Relaxed structures: Pnnm RuAs2(010) on I-42d ZnCN2(110)

4 cells of RuAs2(010) on 2 of ZnCN2(110), with [100] along [001]; the film is strained by +2.7% and +0.4% in the plane and −0.2% along its normal. The learned potential PET-MAD placed the film on the substrate, for up to three pairs of terminations. DFT then relaxed up to 6 Å on each side of the interface, with the rest of the substrate held and the rest of the film rigid, and the same atoms of each slab alone.

The interface (64 As, 24 C, 48 N, 32 Ru and 24 Zn atoms), relaxed in r2SCAN+rVV10:
192
Lattice="5.4492 0 0 0 12.2934 0 0 0 56" pbc="T T F"
N 3.701 1.43 7.267
N 0.976 7.576 7.267
C 4.797 1.826 7.495
C 2.072 7.973 7.495
N 0.507 2.255 7.702
N 3.232 8.402 7.702
N 4.515 5.273 8.018
N 1.791 11.42 8.018
Zn 2.042 1.153 8.142
Zn 0.602 4.112 8.083
Zn 4.766 7.299 8.142
Zn 3.327 10.259 8.083
C 3.394 4.938 8.372
C 0.67 11.084 8.372
N 2.289 4.678 8.808
N 5.013 10.825 8.808
N 2.243 1.418 10.197
N 4.968 7.565 10.197
C 3.361 1.137 10.592
C 0.636 7.284 10.592
Zn 2.045 4.971 10.792
Zn 4.769 11.118 10.792
N 4.482 0.795 10.946
N 1.757 6.941 10.946
N 0.428 3.847 11.041
N 3.153 9.993 11.041
Zn 0.665 1.841 11.284
Zn 3.389 7.987 11.284
C 4.77 4.223 11.401
C 2.046 10.37 11.401
N 3.667 4.548 11.804
N 0.943 10.694 11.804
N 0.929 1.615 13.272
N 3.653 7.761 13.272
C 2.043 1.948 13.657
C 4.768 8.095 13.657
Zn 3.406 4.331 13.79
Zn 0.681 10.477 13.79
N 3.158 2.333 13.991
N 0.433 8.48 13.991
N 1.796 5.407 14.147
N 4.52 11.553 14.147
Zn 4.768 1.258 14.348
Zn 2.043 7.404 14.348
C 0.681 5.022 14.48
C 3.406 11.168 14.48
N 5.016 4.688 14.866
N 2.291 10.835 14.866
N 5.016 1.459 16.346
N 2.291 7.606 16.346
C 0.681 1.125 16.731
C 3.406 7.272 16.731
Zn 4.768 4.889 16.863
Zn 2.043 11.036 16.863
N 1.796 0.74 17.064
N 4.52 6.887 17.064
N 3.158 3.813 17.22
N 0.433 9.96 17.22
Zn 3.406 1.816 17.421
Zn 0.681 7.963 17.421
C 2.043 4.198 17.554
C 4.768 10.345 17.554
N 0.929 4.532 17.939
N 3.653 10.679 17.939
N 3.683 1.524 19.383
N 0.931 7.743 19.417
C 4.793 1.881 19.748
C 2.046 8.068 19.8
Zn 3.408 10.418 19.915
N 0.457 2.283 20.05
Zn 0.635 4.321 19.968
N 3.161 8.449 20.139
N 4.449 5.396 20.244
N 1.775 11.476 20.28
Zn 2.047 1.191 20.372
Zn 4.765 7.357 20.514
C 3.349 5.003 20.624
C 0.667 11.113 20.638
N 2.256 4.652 21.041
N 4.998 10.8 21.042
N 2.26 1.439 22.363
N 5.2 7.657 22.469
C 3.342 1.111 22.812
N 0.065 3.854 22.813
C 0.911 7.356 22.751
N 2.044 6.967 23.015
Zn 4.83 11.063 22.992
Zn 1.83 4.887 23.096
N 4.444 0.742 23.215
Zn 0.616 1.972 23.247
C 4.455 4.035 23.422
Zn 3.678 7.792 23.837
N 3.301 10.008 23.784
C 2.218 10.553 23.906
N 1.124 11.129 24.044
N 3.436 4.157 24.091
As 0.485 8.428 25.524
As 0.521 5.464 25.561
As 0.557 2.342 25.66
As 0.508 11.458 25.927
Ru 4.254 0.822 26.438
Ru 4.226 3.89 26.386
Ru 4.212 6.965 26.445
Ru 4.192 9.926 26.47
As 2.44 2.361 27.203
As 2.399 5.423 27.177
As 2.359 8.404 27.196
As 2.522 11.531 27.269
As 5.101 3.874 28.604
As 5.088 6.911 28.648
As 5.093 0.816 28.663
As 5.082 9.954 28.679
Ru 1.442 2.32 29.449
Ru 1.426 11.562 29.43
Ru 1.447 5.38 29.458
Ru 1.423 8.438 29.463
As 3.186 0.793 30.284
As 3.213 3.861 30.266
As 3.204 6.92 30.284
As 3.17 9.976 30.289
As 0.488 2.318 31.711
As 0.488 5.392 31.711
As 0.488 8.465 31.711
As 0.488 11.539 31.711
Ru 4.158 0.771 32.533
Ru 4.158 3.844 32.533
Ru 4.158 6.917 32.533
Ru 4.158 9.991 32.533
As 2.377 2.304 33.354
As 2.377 5.377 33.354
As 2.377 8.451 33.354
As 2.377 11.524 33.354
As 5.104 0.769 34.799
As 5.104 3.842 34.799
As 5.104 6.915 34.799
As 5.104 9.989 34.799
Ru 1.435 2.306 35.623
Ru 1.435 5.379 35.623
Ru 1.435 8.453 35.623
Ru 1.435 11.526 35.623
As 3.218 0.776 36.443
As 3.218 3.849 36.443
As 3.218 6.923 36.443
As 3.218 9.996 36.443
As 0.488 2.318 37.89
As 0.488 5.392 37.89
As 0.488 8.465 37.89
As 0.488 11.539 37.89
Ru 4.158 0.771 38.713
Ru 4.158 3.844 38.713
Ru 4.158 6.917 38.713
Ru 4.158 9.991 38.713
As 2.377 2.304 39.534
As 2.377 5.377 39.534
As 2.377 8.451 39.534
As 2.377 11.524 39.534
As 5.104 0.769 40.979
As 5.104 3.842 40.979
As 5.104 6.915 40.979
As 5.104 9.989 40.979
Ru 1.435 2.306 41.802
Ru 1.435 5.379 41.802
Ru 1.435 8.453 41.802
Ru 1.435 11.526 41.802
As 3.218 0.776 42.623
As 3.218 3.849 42.623
As 3.218 6.923 42.623
As 3.218 9.996 42.623
As 0.476 2.312 44.059
As 0.476 5.385 44.059
As 0.476 8.458 44.059
As 0.476 11.532 44.059
Ru 4.168 0.774 44.88
Ru 4.168 3.847 44.88
Ru 4.168 6.921 44.88
Ru 4.168 9.994 44.88
As 2.384 2.31 45.686
As 2.384 5.383 45.686
As 2.384 8.457 45.686
As 2.384 11.53 45.686
As 5.143 0.774 47.156
As 5.143 3.847 47.156
As 5.143 6.92 47.156
As 5.143 9.994 47.156
Ru 1.513 2.307 47.867
Ru 1.513 5.38 47.867
Ru 1.513 8.454 47.867
Ru 1.513 11.527 47.867
As 3.228 0.775 48.763
As 3.228 3.849 48.763
As 3.228 6.922 48.763
As 3.228 9.995 48.763

The strained slab of Pnnm RuAs2(010) alone (64 As and 32 Ru atoms), relaxed in r2SCAN+rVV10:
96
Lattice="5.4492 0 0 0 12.2934 0 0 0 38.4" pbc="T T F"
As 0.423 2.313 7.556
As 0.423 5.386 7.556
As 0.423 8.46 7.556
As 0.423 11.533 7.556
Ru 4.176 0.776 8.532
Ru 4.176 3.849 8.532
Ru 4.176 6.922 8.532
Ru 4.176 9.996 8.532
As 2.319 2.313 9.192
As 2.319 5.386 9.192
As 2.319 8.46 9.192
As 2.319 11.533 9.192
As 5.053 0.777 10.675
As 5.053 3.85 10.675
As 5.053 6.924 10.675
As 5.053 9.997 10.675
Ru 1.386 2.314 11.487
Ru 1.386 5.388 11.487
Ru 1.386 8.461 11.487
Ru 1.386 11.534 11.487
As 3.15 0.776 12.303
As 3.15 3.85 12.303
As 3.15 6.923 12.303
As 3.15 9.997 12.303
As 0.443 2.319 13.743
As 0.443 5.392 13.743
As 0.443 8.465 13.743
As 0.443 11.539 13.743
Ru 4.112 0.771 14.565
Ru 4.112 3.844 14.565
Ru 4.112 6.918 14.565
Ru 4.112 9.991 14.565
As 2.331 2.304 15.386
As 2.331 5.378 15.386
As 2.331 8.451 15.386
As 2.331 11.524 15.386
As 5.059 0.769 16.831
As 5.059 3.842 16.831
As 5.059 6.916 16.831
As 5.059 9.989 16.831
Ru 1.389 2.306 17.655
Ru 1.389 5.38 17.655
Ru 1.389 8.453 17.655
Ru 1.389 11.526 17.655
As 3.172 0.776 18.475
As 3.172 3.849 18.475
As 3.172 6.923 18.475
As 3.172 9.996 18.475
As 0.443 2.319 19.922
As 0.443 5.392 19.922
As 0.443 8.465 19.922
As 0.443 11.539 19.922
Ru 4.112 0.771 20.745
Ru 4.112 3.844 20.745
Ru 4.112 6.918 20.745
Ru 4.112 9.991 20.745
As 2.331 2.304 21.566
As 2.331 5.378 21.566
As 2.331 8.451 21.566
As 2.331 11.524 21.566
As 5.059 0.769 23.011
As 5.059 3.842 23.011
As 5.059 6.916 23.011
As 5.059 9.989 23.011
Ru 1.389 2.306 23.834
Ru 1.389 5.38 23.834
Ru 1.389 8.453 23.834
Ru 1.389 11.526 23.834
As 3.172 0.776 24.655
As 3.172 3.849 24.655
As 3.172 6.923 24.655
As 3.172 9.996 24.655
As 0.431 2.312 26.09
As 0.431 5.385 26.09
As 0.431 8.459 26.09
As 0.431 11.532 26.09
Ru 4.122 0.774 26.912
Ru 4.122 3.847 26.912
Ru 4.122 6.921 26.912
Ru 4.122 9.994 26.912
As 2.338 2.31 27.718
As 2.338 5.384 27.718
As 2.338 8.457 27.718
As 2.338 11.53 27.718
As 5.098 0.774 29.188
As 5.098 3.847 29.188
As 5.098 6.921 29.188
As 5.098 9.994 29.188
Ru 1.467 2.307 29.899
Ru 1.467 5.381 29.899
Ru 1.467 8.454 29.899
Ru 1.467 11.527 29.899
As 3.182 0.776 30.795
As 3.182 3.849 30.795
As 3.182 6.922 30.795
As 3.182 9.996 30.795
